Relaxed surfaces of As2S3 (P63cm)

Miller indices refer to the conventional cell with roughly a = 6.1 Å, c = 7.5 Å. A slab's termination, or an adsorbate's site, needn't be the most stable one. Unless it was free, the lattice is the bulk crystal's, which may come from another functional.

A (0001) slab (8 As and 12 S atoms), relaxed in r2SCAN+rVV10 with the first 10 atoms held:
20
Lattice="6.0729 0 0 -3.0365 5.2593 0 0 0 27.1073" pbc="T T F"
S 2.173 0 10.956
S -1.087 1.882 10.956
S 1.95 3.377 10.956
As 3.036 1.753 12.136
As 0 3.506 12.136
S 3.9 0 14.971
S 1.087 1.882 14.971
S -1.95 3.377 14.971
As 3.036 1.753 16.152
As 0 3.506 16.152
S 3.847 0 6.7
S 1.113 1.928 6.7
S -1.923 3.332 6.7
As 3.036 1.753 7.882
As 0 3.506 7.882
S 2.208 0 19.253
S -1.104 1.912 19.253
S 1.933 3.348 19.253
As 3.036 1.753 20.431
As 0 3.506 20.431
